Relaxed structures: P4/nmm LaOCl(001) on F-43m InP(110)

3 cells of LaOCl(001) on 2 of InP(110), with [100] along [1-10]; the film is strained by +1.5% and −4.3% in the plane and +1.8% along its normal. The learned potential PET-MAD placed the film on the substrate, for up to three pairs of terminations. DFT then relaxed up to 6 Å on each side of the interface, with the rest of the substrate held and the rest of the film rigid, and the same atoms of each slab alone.

The interface (18 Cl, 22 In, 18 La, 18 O and 22 P atoms), relaxed in r2SCAN+rVV10:
98
Lattice="4.162 0 0 0 11.772 0 0 0 56" pbc="T T F"
P 2.079 4.235 6.705
P 2.079 10.121 6.705
In 4.16 5.468 7.366
In 4.16 11.354 7.366
In 2.084 2.93 8.926
In 2.084 8.816 8.926
P 0.002 1.466 9.026
P 0.002 7.352 9.026
P 2.082 4.383 11.059
In 0.002 5.865 11.12
P 2.082 10.269 11.059
In 0.002 11.752 11.12
P 0 1.472 13.166
In 2.081 2.943 13.166
P 0 7.358 13.166
In 2.081 8.829 13.166
In 0 0 15.247
P 2.081 4.415 15.247
In 0 5.886 15.247
P 2.081 10.3 15.247
P 0 1.472 17.328
In 2.081 2.943 17.328
P 0 7.358 17.328
In 2.081 8.829 17.328
In 0 0 19.409
P 2.081 4.415 19.409
In 0 5.886 19.409
P 2.081 10.3 19.409
P 0 1.472 21.49
In 2.081 2.943 21.49
P 0 7.358 21.49
In 2.081 8.829 21.49
P 2.078 4.475 23.543
In 4.161 11.669 23.49
In 4.159 5.95 23.595
P 2.079 10.201 23.634
P 4.158 1.504 25.439
In 2.077 2.914 25.55
P 4.158 7.358 25.772
In 2.077 8.859 25.871
In 4.156 5.364 27.341
In 4.156 11.669 27.336
P 2.075 4.038 27.806
P 2.075 10.408 27.908
Cl 4.155 1.309 29.787
Cl 4.155 5.526 30.113
Cl 4.155 9.009 30.136
La 2.073 3.33 31.267
La 2.075 11.096 31.287
La 2.073 7.268 31.5
O 2.074 1.35 32.5
O 4.155 3.298 32.466
O 4.155 11.169 32.521
O 2.074 5.231 32.631
O 4.155 7.233 32.736
O 2.074 9.238 32.69
La 4.156 1.347 33.742
La 4.155 5.232 33.861
La 4.155 9.237 33.895
Cl 2.074 3.312 35.187
Cl 2.074 7.236 35.187
Cl 2.074 11.16 35.187
Cl 4.154 1.35 37.014
Cl 4.154 5.274 37.014
Cl 4.154 9.198 37.014
La 2.073 3.312 38.365
La 2.073 7.236 38.365
La 2.073 11.16 38.365
O 2.073 1.35 39.623
O 4.154 3.312 39.592
O 2.073 5.274 39.623
O 4.154 7.236 39.592
O 2.073 9.198 39.623
O 4.154 11.16 39.592
La 4.154 1.35 40.851
La 4.154 5.274 40.851
La 4.154 9.198 40.851
Cl 2.074 3.312 42.201
Cl 2.074 7.236 42.201
Cl 2.074 11.16 42.201
Cl 4.154 1.35 44.028
Cl 4.154 5.274 44.028
Cl 4.154 9.198 44.028
La 2.077 3.314 45.393
La 2.077 7.238 45.393
La 2.077 11.162 45.393
O 2.079 1.351 46.649
O 4.161 3.313 46.615
O 2.079 5.275 46.649
O 4.161 7.237 46.615
O 2.079 9.199 46.649
O 4.161 11.161 46.615
La 4.158 1.351 47.874
La 4.158 5.275 47.874
La 4.158 9.199 47.874
Cl 2.074 3.318 49.305
Cl 2.074 7.242 49.305
Cl 2.074 11.166 49.305

The strained slab of P4/nmm LaOCl(001) alone (18 Cl, 18 La and 18 O atoms), relaxed in r2SCAN+rVV10:
54
Lattice="4.162 0 0 0 11.772 0 0 0 33.6" pbc="T T F"
Cl 4.152 1.354 7.126
Cl 4.151 5.278 7.126
Cl 4.152 9.202 7.126
La 2.071 3.316 8.543
La 2.07 7.24 8.543
La 2.069 11.164 8.543
O 2.071 1.354 9.799
O 4.152 3.316 9.771
O 2.071 5.278 9.8
O 4.152 7.24 9.771
O 2.071 9.202 9.8
O 4.153 11.164 9.771
La 4.152 1.354 11.027
La 4.152 5.278 11.027
La 4.152 9.202 11.027
Cl 2.07 3.316 12.38
Cl 2.07 7.24 12.38
Cl 2.07 11.164 12.38
Cl 4.151 1.354 14.208
Cl 4.151 5.278 14.208
Cl 4.151 9.202 14.208
La 2.07 3.315 15.558
La 2.07 7.239 15.558
La 2.07 11.163 15.558
O 2.07 1.353 16.817
O 4.151 3.315 16.785
O 2.07 5.277 16.817
O 4.151 7.239 16.785
O 2.07 9.201 16.817
O 4.151 11.163 16.785
La 4.151 1.353 18.044
La 4.151 5.277 18.044
La 4.151 9.201 18.044
Cl 2.07 3.316 19.395
Cl 2.07 7.24 19.395
Cl 2.07 11.164 19.395
Cl 4.151 1.354 21.222
Cl 4.151 5.278 21.222
Cl 4.151 9.202 21.222
La 2.073 3.317 22.587
La 2.073 7.241 22.587
La 2.073 11.165 22.587
O 2.075 1.354 23.843
O 4.157 3.317 23.808
O 2.075 5.278 23.843
O 4.157 7.241 23.808
O 2.075 9.202 23.843
O 4.157 11.165 23.808
La 4.154 1.355 25.067
La 4.154 5.279 25.067
La 4.154 9.203 25.067
Cl 2.071 3.321 26.499
Cl 2.071 7.245 26.499
Cl 2.071 11.169 26.499
